Relaxed point defects in Ti5Sn2N3 (R-3m)

Each is one defect in a periodic cell, named by the atoms that it adds and removes. Nearby atoms may have rearranged, and its site needn't be the most stable one. Unless it was free, the lattice is the bulk crystal's, which may come from another functional.

Cu in place of one Ti atom (CuN27Sn18Ti44), relaxed in r2SCAN:
90
Lattice="-3.0861 3.5635 16.1221 -7.7153 -4.4544 16.1221 -1.5431 -0.8909 32.2441" pbc="T T T"
Ti -0.002 -0.001 0.004
Ti -3.14 -1.813 6.916
Ti -1.505 0.871 6.992
N -1.596 -0.921 8.036
Sn -3.075 -1.775 11.486
Sn -1.535 0.885 11.482
Ti -4.632 -2.674 13.799
Ti -3.091 0 13.814
N -6.174 -3.565 14.896
N -4.629 -0.889 14.895
N -1.545 -0.892 14.893
N -3.09 1.783 14.898
Ti -6.171 -1.784 16.122
Ti -3.087 -1.783 16.12
Ti -4.628 0.892 16.128
Ti -1.542 0.889 16.115
N -4.63 -2.673 17.344
N -3.084 0.001 17.347
Ti -6.172 -3.563 18.438
Ti -4.627 -0.891 18.435
Ti -1.543 -0.891 18.434
Ti -3.084 1.786 18.437
Sn -7.715 -4.454 20.762
Sn -6.171 -1.785 20.757
Sn -3.086 -1.782 20.751
Sn -4.626 0.892 20.757
Ti -7.714 -0.828 23.039
Ti -6.205 -3.583 23.112
Ti -4.613 -0.898 23.08
Ti -1.554 -0.897 23.08
Ti -3.085 1.824 23.114
N -4.646 -2.682 24.203
N -7.715 -2.615 24.16
N -6.175 0.002 24.18
N -3.086 0.02 24.202
Ti -6.197 -1.786 25.276
Ti -3.087 -1.782 25.3
Ti -4.642 0.913 25.275
Cu -7.707 -4.45 25.483
Sn -6.179 -3.567 27.605
Sn -7.716 -0.906 27.608
Sn -4.63 -0.89 27.614
Sn -1.541 -0.889 27.613
Sn -3.087 1.792 27.604
Ti -7.719 -4.457 29.915
Ti -9.261 -1.783 29.936
Ti -6.172 -1.782 29.936
Ti -3.088 -1.783 29.929
Ti -4.631 0.887 29.936
N -7.716 -2.672 31.015
N -4.626 -2.671 31.019
N -6.17 -0.001 31.017
N -3.087 -0.004 31.02
Ti -6.175 -3.565 32.23
Ti -7.716 -0.889 32.244
Ti -3.087 1.783 32.237
Ti -4.627 -0.89 32.25
N -7.714 -4.454 33.465
N -9.259 -1.782 33.465
N -6.173 -1.784 33.465
N -3.084 -1.78 33.465
N -4.627 0.892 33.469
Ti -7.715 -2.67 34.548
Ti -4.625 -2.671 34.549
Ti -6.171 0.002 34.557
Ti -3.081 0 34.559
Sn -6.174 -3.565 36.832
Sn -9.263 -3.563 36.88
Sn -7.717 -0.888 36.879
Sn -4.627 -0.889 36.879
Ti -7.66 -2.703 39.161
Ti -6.17 0.017 39.202
N -7.711 -4.452 40.304
N -9.209 -1.81 40.282
N -6.172 -1.786 40.302
N -4.612 0.881 40.324
Ti -6.175 -3.565 41.437
Ti -9.251 -3.539 41.397
Ti -7.731 -0.91 41.398
Ti -4.616 -0.913 41.397
Sn -7.729 -2.665 43.73
Sn -6.172 -0.001 43.736
Ti -9.261 -3.565 46.058
Ti -7.715 -0.891 46.058
N -9.258 -1.783 47.137
N -9.259 -3.564 49.587
N -7.718 -0.891 49.587
Ti -9.255 -1.783 50.67
Sn -10.803 -2.677 53.002
Ti -10.777 -2.678 57.519

Cu in place of one Sn atom (CuN27Sn17Ti45), relaxed in r2SCAN:
90
Lattice="-3.0861 3.5635 16.1221 -7.7153 -4.4544 16.1221 -1.5431 -0.8909 32.2441" pbc="T T T"
Ti -3.083 -1.78 6.936
Ti -1.511 0.873 6.951
N -1.547 -0.893 8.066
Sn -3.085 -1.781 11.496
Sn -1.543 0.893 11.498
Ti -4.631 -2.674 13.816
Ti -3.088 -0.002 13.815
N -6.168 -3.561 14.899
N -4.625 -0.893 14.905
N -1.547 -0.893 14.907
N -3.087 1.778 14.899
Ti -3.086 -1.781 16.138
N -4.635 -2.676 17.364
N -3.086 0.007 17.365
Ti -6.196 -3.577 18.416
Ti -3.085 1.812 18.414
Ti -4.634 -0.887 18.453
Ti -1.536 -0.887 18.451
Cu -7.718 -4.456 20.748
Sn -6.228 -1.882 20.746
Sn -3.085 -1.781 20.746
Sn -4.572 0.992 20.746
Ti -4.633 -0.885 23.042
Ti -1.534 -0.886 23.041
Ti -6.2 -3.58 23.071
Ti -7.713 -0.892 23.06
Ti -3.085 1.818 23.073
N -7.714 -2.668 24.187
N -4.635 -2.676 24.157
N -6.174 0.001 24.175
N -3.086 0.005 24.157
Ti -7.717 -4.455 25.314
Ti -6.169 -1.78 25.302
Ti -3.089 -1.783 25.291
Ti -4.631 0.882 25.302
Sn -6.17 -3.562 27.621
Sn -7.713 -0.891 27.619
Sn -4.628 -0.892 27.618
Sn -1.543 -0.891 27.615
Sn -3.085 1.781 27.62
Ti -7.719 -4.457 29.937
Ti -9.262 -1.782 29.933
Ti -6.173 -1.782 29.938
Ti -3.086 -1.782 29.932
Ti -4.632 0.89 29.937
N -7.713 -2.673 31.026
N -4.631 -2.674 31.025
N -6.172 0.004 31.028
N -3.09 0.001 31.021
Ti -9.254 -3.566 32.247
Ti -7.711 -0.893 32.249
Ti -4.633 -0.893 32.248
Ti -1.542 -0.891 32.226
Ti -6.173 -3.564 32.251
N -7.717 -4.456 33.47
N -9.254 -1.784 33.462
N -6.172 -1.781 33.471
N -3.091 -1.785 33.463
N -4.623 0.887 33.487
Ti -3.06 -0.014 34.536
Ti -7.71 -2.675 34.56
Ti -4.633 -2.675 34.561
Ti -6.172 -0.006 34.575
Sn -6.174 -3.565 36.872
Sn -9.317 -3.462 36.868
Sn -7.83 -0.889 36.868
Sn -4.514 -0.892 36.868
Ti -7.715 -2.67 39.182
Ti -6.169 -0.007 39.164
N -7.715 -4.454 40.296
N -9.254 -1.783 40.309
N -6.172 -1.783 40.297
N -4.624 0.889 40.279
Ti -9.259 -3.571 41.423
Ti -6.175 -3.565 41.424
Ti -7.712 -0.889 41.424
Ti -4.638 -0.889 41.424
Sn -7.714 -2.671 43.741
Sn -6.172 0.002 43.74
Ti -9.26 -3.566 46.055
Ti -7.716 -0.892 46.061
N -9.258 -1.78 47.148
Ti -10.801 -2.668 48.369
Ti -7.715 -2.668 48.371
Ti -6.176 -0.002 48.37
N -9.258 -3.559 49.584
N -7.714 -0.891 49.593
Ti -9.257 -1.776 50.683
Sn -10.743 -2.774 52.99
Ti -10.808 -2.67 57.545

Cu in place of one N atom (CuN26Sn18Ti45), relaxed in r2SCAN:
90
Lattice="-3.0861 3.5635 16.1221 -7.7153 -4.4544 16.1221 -1.5431 -0.8909 32.2441" pbc="T T T"
Ti -3.087 -1.782 6.945
Ti -1.541 0.894 6.946
N -1.543 -0.891 8.063
Sn -3.087 -1.782 11.491
Sn -1.537 0.889 11.494
Ti -4.63 -2.673 13.814
Ti -3.084 -0.006 13.779
N -6.173 -3.564 14.868
N -4.63 -0.888 14.869
N -1.555 -0.898 14.899
N -3.099 1.788 14.873
Ti -1.626 0.94 16.028
Ti -7.7 -4.446 16.125
Ti -3.087 -1.782 16.1
Ti -4.63 0.873 16.123
N -4.628 -2.672 17.314
N -3.125 -0.004 17.325
Ti -3.072 1.773 18.41
Ti -6.133 -3.541 18.454
Ti -1.793 -1.035 18.498
Ti -4.629 -0.935 18.454
Sn -7.718 -4.456 20.744
Sn -4.629 0.894 20.746
Sn -6.14 -1.801 20.822
Sn -3.119 -1.801 20.821
Ti -6.181 -3.569 23.094
Ti -7.717 -0.888 23.067
Ti -4.628 -0.88 23.094
Ti -1.538 -0.888 23.066
Ti -3.082 1.782 23.068
N -7.72 -2.669 24.193
N -4.63 -2.673 24.193
N -6.178 0.002 24.192
N -3.08 0.002 24.192
Ti -7.72 -4.457 25.313
Ti -6.178 -1.782 25.312
Ti -3.084 -1.781 25.309
Ti -4.629 0.895 25.308
Sn -6.179 -3.567 27.616
Sn -7.716 -0.888 27.613
Sn -4.629 -0.89 27.607
Sn -1.541 -0.89 27.608
Sn -3.085 1.788 27.616
Ti -9.254 -1.781 29.902
Ti -6.179 -1.781 29.902
Ti -3.086 -1.782 29.924
Ti -4.634 0.896 29.901
Ti -7.716 -4.455 29.971
N -7.715 -2.658 31.02
N -4.618 -2.666 30.998
N -6.17 -0.002 30.991
N -3.088 -0.014 30.996
Ti -6.087 -3.514 32.154
Ti -7.716 -0.89 32.221
Ti -4.645 -0.882 32.245
Ti -3.085 1.685 32.15
N -9.275 -1.746 33.447
N -6.156 -1.747 33.448
N -4.652 0.859 33.447
N -3.085 -1.781 33.463
Cu -7.715 -4.454 33.742
Ti -4.64 -2.679 34.533
Ti -3.087 0.017 34.532
Ti -7.717 -2.382 34.621
Ti -6.21 0.022 34.576
Sn -9.258 -3.563 36.856
Sn -6.174 -3.565 36.855
Sn -7.716 -0.853 36.944
Sn -4.626 -0.893 36.868
Ti -7.714 -2.676 39.189
Ti -6.162 -0.005 39.216
N -7.715 -4.454 40.31
N -9.257 -1.788 40.315
N -6.173 -1.787 40.314
N -4.624 0.895 40.314
Ti -9.258 -3.565 41.426
Ti -6.174 -3.565 41.428
Ti -7.718 -0.895 41.434
Ti -4.626 -0.893 41.43
Sn -7.714 -2.675 43.735
Sn -6.172 0 43.729
Ti -9.255 -3.56 46.024
Ti -7.718 -0.897 46.024
N -9.245 -1.789 47.142
Ti -7.715 -2.673 48.343
N -9.236 -3.596 49.569
N -7.677 -0.894 49.57
Ti -9.007 -1.928 50.743
Sn -10.801 -2.673 52.978
Ti -10.803 -2.671 57.549

O in place of one N atom (N26OSn18Ti45), relaxed in r2SCAN:
90
Lattice="-3.0861 3.5635 16.1221 -7.7153 -4.4544 16.1221 -1.5431 -0.8909 32.2441" pbc="T T T"
Ti -3.083 -1.78 6.945
Ti -1.541 0.891 6.945
N -1.543 -0.891 8.063
Sn -3.088 -1.783 11.492
Sn -1.542 0.891 11.493
Ti -4.631 -2.674 13.821
Ti -3.083 -0.009 13.798
N -6.174 -3.564 14.898
N -4.629 -0.89 14.898
N -1.54 -0.889 14.916
N -3.091 1.785 14.9
Ti -7.707 -4.45 16.14
Ti -3.075 -1.776 16.127
Ti -4.63 0.881 16.144
Ti -1.599 0.923 16.054
N -4.629 -2.672 17.341
N -3.077 0.008 17.336
Ti -6.161 -3.557 18.444
Ti -4.628 -0.903 18.444
Ti -3.078 1.777 18.434
Ti -1.58 -0.912 18.477
Sn -7.716 -4.455 20.751
Sn -6.169 -1.785 20.755
Sn -3.09 -1.784 20.756
Sn -4.63 0.891 20.752
Ti -6.172 -3.563 23.066
Ti -7.712 -0.891 23.066
Ti -4.626 -0.888 23.066
Ti -1.542 -0.89 23.066
Ti -3.085 1.784 23.067
N -7.716 -2.673 24.185
N -4.629 -2.673 24.183
N -6.173 0.001 24.184
N -3.086 0.001 24.186
Ti -7.718 -4.456 25.305
Ti -6.174 -1.783 25.302
Ti -3.088 -1.783 25.304
Ti -4.632 0.889 25.303
Sn -6.173 -3.564 27.614
Sn -7.714 -0.887 27.613
Sn -4.626 -0.892 27.616
Sn -1.544 -0.891 27.617
Sn -3.085 1.782 27.615
Ti -7.716 -4.455 29.934
Ti -9.248 -1.779 29.918
Ti -6.184 -1.779 29.919
Ti -3.088 -1.783 29.945
Ti -4.636 0.898 29.92
N -7.715 -2.678 31.038
N -4.625 -2.67 31.023
N -6.171 0 31.02
N -3.086 -0.006 31.022
Ti -6.115 -3.531 32.177
Ti -7.716 -0.903 32.249
Ti -3.086 1.717 32.176
Ti -4.639 -0.886 32.266
O -7.717 -4.456 33.431
N -9.261 -1.793 33.459
N -6.17 -1.793 33.459
N -3.086 -1.782 33.464
N -4.618 0.895 33.458
Ti -4.636 -2.677 34.558
Ti -7.713 -2.63 34.599
Ti -6.182 0.007 34.566
Ti -3.086 0.009 34.556
Sn -9.259 -3.564 36.875
Sn -6.174 -3.564 36.876
Sn -7.716 -0.887 36.878
Sn -4.63 -0.892 36.874
Ti -7.714 -2.67 39.188
Ti -6.168 0.001 39.188
N -7.715 -4.454 40.304
N -9.259 -1.782 40.307
N -6.172 -1.783 40.307
N -4.628 0.891 40.308
Ti -9.26 -3.565 41.423
Ti -6.174 -3.565 41.425
Ti -7.717 -0.892 41.424
Ti -4.632 -0.892 41.425
Sn -7.712 -2.673 43.735
Sn -6.172 0.003 43.739
Ti -9.25 -3.556 46.041
Ti -7.719 -0.902 46.041
N -9.263 -1.779 47.161
Ti -7.726 -2.667 48.372
N -9.269 -3.56 49.581
N -7.724 -0.883 49.581
Ti -9.221 -1.801 50.721
Sn -10.802 -2.673 52.997
Ti -10.803 -2.673 57.545

H in place of one N atom (HN26Sn18Ti45), relaxed in r2SCAN:
90
Lattice="-3.0861 3.5635 16.1221 -7.7153 -4.4544 16.1221 -1.5431 -0.8909 32.2441" pbc="T T T"
Ti -3.083 -1.78 6.94
Ti -1.541 0.891 6.941
N -1.543 -0.891 8.062
Sn -3.085 -1.781 11.502
Sn -1.539 0.889 11.502
Ti -4.63 -2.673 13.824
Ti -3.079 -0.006 13.811
N -6.17 -3.562 14.893
N -4.629 -0.892 14.893
N -1.545 -0.892 14.916
N -3.086 1.781 14.902
Ti -7.705 -4.449 16.139
Ti -3.081 -1.779 16.121
Ti -4.629 0.878 16.138
Ti -1.599 0.924 16.074
N -4.629 -2.672 17.34
N -3.095 -0.004 17.341
Ti -6.163 -3.558 18.434
Ti -4.629 -0.902 18.434
Ti -1.582 -0.913 18.439
Ti -3.071 1.773 18.419
Sn -7.718 -4.456 20.742
Sn -6.172 -1.783 20.742
Sn -3.088 -1.783 20.743
Sn -4.629 0.894 20.743
Ti -6.173 -3.564 23.063
Ti -7.713 -0.891 23.061
Ti -4.628 -0.889 23.064
Ti -1.54 -0.889 23.061
Ti -3.085 1.784 23.063
N -7.716 -2.672 24.183
N -4.63 -2.673 24.181
N -6.173 0 24.182
N -3.084 0.001 24.183
Ti -7.717 -4.455 25.308
Ti -6.174 -1.783 25.304
Ti -3.087 -1.782 25.301
Ti -4.63 0.89 25.305
Sn -6.176 -3.566 27.623
Sn -7.715 -0.891 27.623
Sn -4.628 -0.891 27.618
Sn -1.542 -0.89 27.619
Sn -3.085 1.786 27.624
Ti -9.25 -1.785 29.934
Ti -6.182 -1.786 29.933
Ti -3.088 -1.783 29.947
Ti -4.631 0.9 29.933
Ti -7.716 -4.455 29.984
N -7.715 -2.67 31.036
N -4.63 -2.673 31.026
N -6.174 0.001 31.015
N -3.087 0.001 31.024
Ti -6.116 -3.531 32.198
Ti -7.715 -0.898 32.243
Ti -3.085 1.717 32.196
Ti -4.64 -0.885 32.26
H -7.717 -4.455 33.527
N -9.259 -1.772 33.464
N -6.171 -1.772 33.464
N -3.086 -1.782 33.467
N -4.637 0.885 33.463
Ti -4.641 -2.679 34.541
Ti -3.086 0.017 34.541
Ti -7.715 -2.631 34.559
Ti -6.182 0.006 34.556
Sn -9.254 -3.566 36.866
Sn -6.178 -3.567 36.866
Sn -7.716 -0.89 36.864
Sn -4.627 -0.892 36.865
Ti -7.714 -2.671 39.183
Ti -6.17 0 39.186
N -7.715 -4.454 40.302
N -9.258 -1.783 40.306
N -6.173 -1.783 40.304
N -4.628 0.892 40.305
Ti -9.259 -3.565 41.425
Ti -6.174 -3.564 41.424
Ti -7.717 -0.892 41.426
Ti -4.63 -0.892 41.427
Sn -7.715 -2.673 43.745
Sn -6.172 0.001 43.74
Ti -9.257 -3.554 46.056
Ti -7.724 -0.897 46.055
N -9.256 -1.783 47.158
Ti -7.721 -2.669 48.365
N -9.25 -3.569 49.586
N -7.706 -0.895 49.586
Ti -9.222 -1.802 50.681
Sn -10.801 -2.668 52.988
Ti -10.802 -2.672 57.547

F in place of one N atom (FN26Sn18Ti45), relaxed in r2SCAN:
90
Lattice="-3.0861 3.5635 16.1221 -7.7153 -4.4544 16.1221 -1.5431 -0.8909 32.2441" pbc="T T T"
Ti -3.081 -1.778 6.95
Ti -1.538 0.892 6.951
N -1.54 -0.889 8.068
Sn -3.088 -1.783 11.49
Sn -1.537 0.892 11.493
Ti -4.628 -2.672 13.834
Ti -3.08 -0.017 13.782
N -6.171 -3.563 14.887
N -4.627 -0.888 14.887
N -1.532 -0.884 14.931
N -3.108 1.797 14.879
Ti -1.672 0.969 15.984
Ti -7.699 -4.445 16.148
Ti -3.066 -1.77 16.119
Ti -4.627 0.877 16.15
N -4.626 -2.671 17.336
N -3.064 0.013 17.331
Ti -3.073 1.777 18.431
Ti -6.144 -3.547 18.454
Ti -1.697 -0.98 18.541
Ti -4.626 -0.916 18.453
Sn -7.713 -4.453 20.754
Sn -6.146 -1.794 20.793
Sn -3.105 -1.793 20.793
Sn -4.628 0.893 20.756
Ti -6.174 -3.565 23.085
Ti -7.709 -0.89 23.068
Ti -4.624 -0.882 23.084
Ti -1.54 -0.889 23.068
Ti -3.083 1.786 23.073
N -7.716 -2.67 24.192
N -4.626 -2.671 24.19
N -6.172 0.004 24.191
N -3.081 0.005 24.192
Ti -7.715 -4.454 25.311
Ti -6.173 -1.78 25.307
Ti -3.082 -1.78 25.309
Ti -4.628 0.894 25.307
Sn -6.174 -3.565 27.614
Sn -7.713 -0.884 27.61
Sn -4.625 -0.891 27.611
Sn -1.54 -0.889 27.612
Sn -3.082 1.786 27.615
Ti -9.238 -1.774 29.904
Ti -6.189 -1.773 29.905
Ti -3.085 -1.782 29.942
Ti -4.64 0.904 29.904
Ti -7.714 -4.454 29.956
N -4.604 -2.658 31.003
N -6.168 0 31.009
N -3.084 -0.027 31.001
N -7.712 -2.681 31.055
Ti -6.036 -3.485 32.109
Ti -3.083 1.631 32.106
Ti -7.714 -0.909 32.243
Ti -4.64 -0.882 32.272
N -9.255 -1.802 33.454
N -6.17 -1.802 33.454
N -3.083 -1.78 33.463
N -4.607 0.903 33.453
Ti -4.636 -2.677 34.555
Ti -6.193 0.015 34.575
Ti -3.084 0.014 34.553
Ti -7.712 -2.488 34.665
Sn -9.254 -3.562 36.875
Sn -6.173 -3.564 36.876
Sn -7.713 -0.862 36.915
Sn -4.626 -0.891 36.878
Ti -7.711 -2.668 39.19
Ti -6.162 0 39.206
N -7.711 -4.452 40.306
N -9.256 -1.784 40.314
N -6.169 -1.784 40.313
N -4.622 0.894 40.314
Ti -9.254 -3.563 41.424
Ti -6.172 -3.563 41.427
Ti -7.715 -0.893 41.429
Ti -4.626 -0.891 41.429
Sn -7.708 -2.674 43.732
Sn -6.17 0.004 43.733
Ti -9.241 -3.55 46.026
Ti -7.716 -0.91 46.027
N -9.264 -1.775 47.177
Ti -7.73 -2.662 48.366
F -10.802 -0.892 49.52
N -9.275 -3.551 49.576
N -7.731 -0.879 49.576
Ti -9.097 -1.871 50.787
Sn -10.798 -2.669 52.997
Ti -10.799 -2.669 57.546

P in place of one N atom (N26PSn18Ti45), relaxed in r2SCAN:
90
Lattice="-3.0861 3.5635 16.1221 -7.7153 -4.4544 16.1221 -1.5431 -0.8909 32.2441" pbc="T T T"
Ti -0.002 -0.001 0.003
Ti -3.072 -1.774 6.933
Ti -1.542 0.879 6.931
N -1.543 -0.891 8.053
Sn -3.065 -1.77 11.547
Sn -1.543 0.867 11.548
Ti -4.634 -2.676 13.817
Ti -3.096 0.001 13.835
N -6.174 -3.565 14.902
N -4.631 -0.892 14.903
N -1.541 -0.89 14.905
N -3.084 1.785 14.904
Ti -3.086 -1.782 16.122
Ti -1.544 0.891 16.133
N -4.631 -2.674 17.339
N -3.084 0.001 17.341
Ti -6.177 -3.566 18.411
Ti -4.625 -0.882 18.409
Ti -1.538 -0.888 18.427
Ti -3.084 1.783 18.43
Sn -7.718 -4.456 20.739
Sn -6.151 -1.794 20.697
Sn -3.107 -1.794 20.697
Sn -4.631 0.891 20.737
Ti -6.158 -3.555 23.047
Ti -7.559 -0.979 22.998
Ti -1.696 -0.979 22.999
Ti -4.627 -0.904 23.046
Ti -3.096 1.788 23.053
N -7.692 -2.712 24.183
N -4.629 -2.673 24.191
N -6.126 0.001 24.182
N -3.132 -0.001 24.184
Ti -7.729 -4.463 25.319
Ti -6.162 -1.788 25.313
Ti -3.1 -1.79 25.311
Ti -4.631 0.904 25.321
Sn -6.17 -3.562 27.627
Sn -7.712 -0.894 27.62
Sn -4.627 -0.891 27.629
Sn -1.545 -0.892 27.62
Sn -3.107 1.794 27.67
Ti -9.261 -1.779 29.943
Ti -6.175 -1.783 29.937
Ti -3.087 -1.782 29.938
Ti -7.711 -4.452 29.956
Ti -4.633 0.882 29.957
N -7.719 -2.67 31.025
N -4.628 -2.672 31.023
N -6.175 -0.001 31.025
N -3.083 0 31.026
Ti -6.17 -3.562 32.241
Ti -7.715 -0.891 32.234
Ti -4.626 -0.896 32.244
Ti -3.086 1.781 32.255
N -7.713 -4.453 33.464
N -9.255 -1.784 33.463
N -6.174 -1.785 33.462
N -3.087 -1.782 33.466
N -4.627 0.892 33.464
Ti -7.713 -2.676 34.545
Ti -4.628 -2.672 34.55
Ti -6.163 -0.001 34.531
Ti -3.084 0.002 34.552
Sn -7.715 -0.867 36.819
Sn -9.262 -3.561 36.868
Sn -6.17 -3.562 36.869
Sn -4.63 -0.893 36.86
Ti -7.713 -2.494 39.12
Ti -6.182 0.008 39.168
P -7.715 -4.454 40.305
N -9.281 -1.742 40.305
N -6.149 -1.742 40.304
N -4.653 0.851 40.306
Ti -7.716 -0.879 41.435
Ti -4.619 -0.899 41.443
Ti -9.414 -3.476 41.491
Ti -6.019 -3.475 41.489
Sn -7.716 -2.668 43.742
Sn -6.171 0.002 43.751
Ti -9.257 -3.567 46.065
Ti -7.718 -0.893 46.059
N -9.258 -1.786 47.147
Ti -7.715 -2.672 48.356
Ti -6.175 0.005 48.366
N -9.259 -3.56 49.585
N -7.719 -0.891 49.584
Ti -9.26 -1.778 50.668
Sn -10.801 -2.677 52.99
Ti -10.803 -2.852 57.613

C in place of one N atom (CN26Sn18Ti45), relaxed in r2SCAN:
90
Lattice="-3.0861 3.5635 16.1221 -7.7153 -4.4544 16.1221 -1.5431 -0.8909 32.2441" pbc="T T T"
Ti -0.001 0 -0.001
Ti -3.081 -1.779 6.938
Ti -1.54 0.89 6.937
N -1.543 -0.891 8.062
Sn -3.082 -1.78 11.503
Sn -1.542 0.888 11.503
Ti -4.631 -2.674 13.81
Ti -3.088 -0.002 13.815
N -6.172 -3.564 14.9
N -4.629 -0.891 14.9
N -1.543 -0.891 14.902
N -3.086 1.781 14.901
Ti -3.086 -1.782 16.122
Ti -4.63 0.892 16.122
Ti -1.543 0.891 16.124
N -4.629 -2.673 17.342
N -3.086 0 17.344
Ti -6.169 -3.562 18.428
Ti -4.627 -0.89 18.429
Ti -1.541 -0.89 18.434
Ti -3.083 1.782 18.433
Sn -7.716 -4.455 20.746
Sn -6.17 -1.784 20.741
Sn -3.09 -1.784 20.741
Sn -4.63 0.89 20.747
Ti -6.168 -3.561 23.06
Ti -7.699 -0.897 23.058
Ti -4.626 -0.89 23.059
Ti -1.554 -0.897 23.057
Ti -3.085 1.784 23.06
N -7.713 -2.677 24.183
N -4.629 -2.673 24.183
N -6.167 0 24.183
N -3.091 0 24.183
Ti -7.72 -4.457 25.307
Ti -6.173 -1.784 25.307
Ti -3.091 -1.785 25.306
Ti -4.632 0.89 25.307
Sn -6.172 -3.563 27.62
Sn -7.714 -0.891 27.619
Sn -4.628 -0.89 27.62
Sn -1.543 -0.891 27.619
Sn -3.089 1.784 27.625
Ti -7.718 -4.456 29.938
Ti -9.261 -1.783 29.933
Ti -6.176 -1.782 29.934
Ti -3.087 -1.782 29.933
Ti -4.632 0.89 29.937
N -7.716 -2.673 31.023
N -4.629 -2.673 31.023
N -6.172 0 31.022
N -3.086 0 31.023
Ti -6.172 -3.563 32.245
Ti -7.715 -0.891 32.242
Ti -4.629 -0.892 32.244
Ti -3.086 1.782 32.246
N -7.715 -4.454 33.466
N -9.258 -1.782 33.465
N -6.172 -1.781 33.465
N -3.086 -1.782 33.466
N -4.629 0.891 33.466
Ti -7.713 -2.672 34.555
Ti -4.628 -2.672 34.555
Ti -6.17 0.002 34.551
Ti -3.084 0.003 34.555
Sn -9.259 -3.564 36.869
Sn -6.173 -3.564 36.869
Sn -7.716 -0.888 36.863
Sn -4.63 -0.891 36.869
Ti -7.713 -2.656 39.18
Ti -6.17 0.002 39.181
C -7.715 -4.454 40.305
N -9.261 -1.777 40.305
N -6.169 -1.777 40.305
N -4.632 0.887 40.305
Ti -9.274 -3.558 41.43
Ti -6.162 -3.557 41.431
Ti -7.718 -0.89 41.429
Ti -4.631 -0.893 41.429
Sn -7.715 -2.672 43.741
Sn -6.171 0 43.742
Ti -9.26 -3.565 46.055
Ti -7.718 -0.894 46.056
N -9.259 -1.782 47.145
Ti -7.716 -2.673 48.364
N -9.258 -3.563 49.587
N -7.715 -0.891 49.587
Ti -9.256 -1.78 50.677
Sn -10.802 -2.673 52.991
Ti -10.804 -2.689 57.552

B in place of one N atom (BN26Sn18Ti45), relaxed in r2SCAN:
90
Lattice="-3.0861 3.5635 16.1221 -7.7153 -4.4544 16.1221 -1.5431 -0.8909 32.2441" pbc="T T T"
Ti -3.082 -1.779 6.935
Ti -1.541 0.891 6.934
N -1.543 -0.891 8.059
Sn -3.077 -1.777 11.514
Sn -1.542 0.881 11.515
Ti -4.632 -2.675 13.809
Ti -3.089 -0.001 13.82
N -6.173 -3.564 14.9
N -4.63 -0.891 14.901
N -1.543 -0.891 14.903
N -3.086 1.782 14.902
Ti -3.086 -1.782 16.122
N -4.629 -2.672 17.341
N -3.085 0.001 17.344
Ti -6.17 -3.562 18.423
Ti -4.626 -0.889 18.424
Ti -1.54 -0.889 18.435
Ti -3.082 1.782 18.432
Sn -7.716 -4.455 20.745
Sn -6.164 -1.788 20.729
Sn -3.095 -1.787 20.73
Sn -4.63 0.889 20.745
Ti -7.663 -0.919 23.043
Ti -1.59 -0.918 23.042
Ti -6.164 -3.559 23.055
Ti -4.627 -0.895 23.054
Ti -3.085 1.783 23.056
N -7.707 -2.688 24.183
N -4.629 -2.673 24.186
N -6.156 0 24.183
N -3.103 0 24.183
Ti -7.723 -4.459 25.311
Ti -6.174 -1.783 25.31
Ti -3.091 -1.784 25.309
Ti -4.632 0.895 25.312
Sn -6.172 -3.563 27.622
Sn -7.715 -0.89 27.618
Sn -4.628 -0.889 27.622
Sn -1.542 -0.89 27.617
Sn -3.094 1.788 27.637
Ti -7.717 -4.456 29.944
Ti -9.261 -1.781 29.933
Ti -6.177 -1.782 29.934
Ti -3.087 -1.782 29.933
Ti -4.632 0.889 29.942
N -7.716 -2.672 31.024
N -4.629 -2.673 31.022
N -6.173 -0.001 31.023
N -3.086 0 31.024
Ti -9.258 -3.563 32.247
Ti -6.171 -3.563 32.246
Ti -7.715 -0.892 32.241
Ti -4.628 -0.893 32.244
Ti -1.544 -0.892 32.242
N -7.715 -4.454 33.466
N -9.257 -1.782 33.465
N -6.172 -1.782 33.464
N -3.086 -1.782 33.466
N -4.628 0.891 33.466
Ti -6.169 0.001 34.546
Ti -7.712 -2.673 34.555
Ti -4.629 -2.672 34.555
Ti -3.084 0.004 34.554
Sn -9.258 -3.564 36.87
Sn -6.174 -3.564 36.871
Sn -7.716 -0.881 36.852
Sn -4.631 -0.891 36.867
Ti -7.713 -2.614 39.165
Ti -6.174 0.004 39.176
B -7.715 -4.454 40.305
N -9.267 -1.767 40.305
N -6.164 -1.768 40.306
N -4.638 0.877 40.305
Ti -9.31 -3.536 41.445
Ti -6.125 -3.536 41.447
Ti -7.717 -0.891 41.432
Ti -4.627 -0.895 41.434
Sn -7.715 -2.673 43.741
Sn -6.171 0 43.744
Ti -9.259 -3.566 46.055
Ti -7.718 -0.895 46.056
N -9.258 -1.783 47.146
Ti -10.801 -2.673 48.37
Ti -7.716 -2.672 48.363
Ti -6.173 0.002 48.366
N -9.258 -3.563 49.587
N -7.715 -0.891 49.586
Ti -9.257 -1.779 50.677
Sn -10.802 -2.673 52.992
Ti -10.803 -2.732 57.567
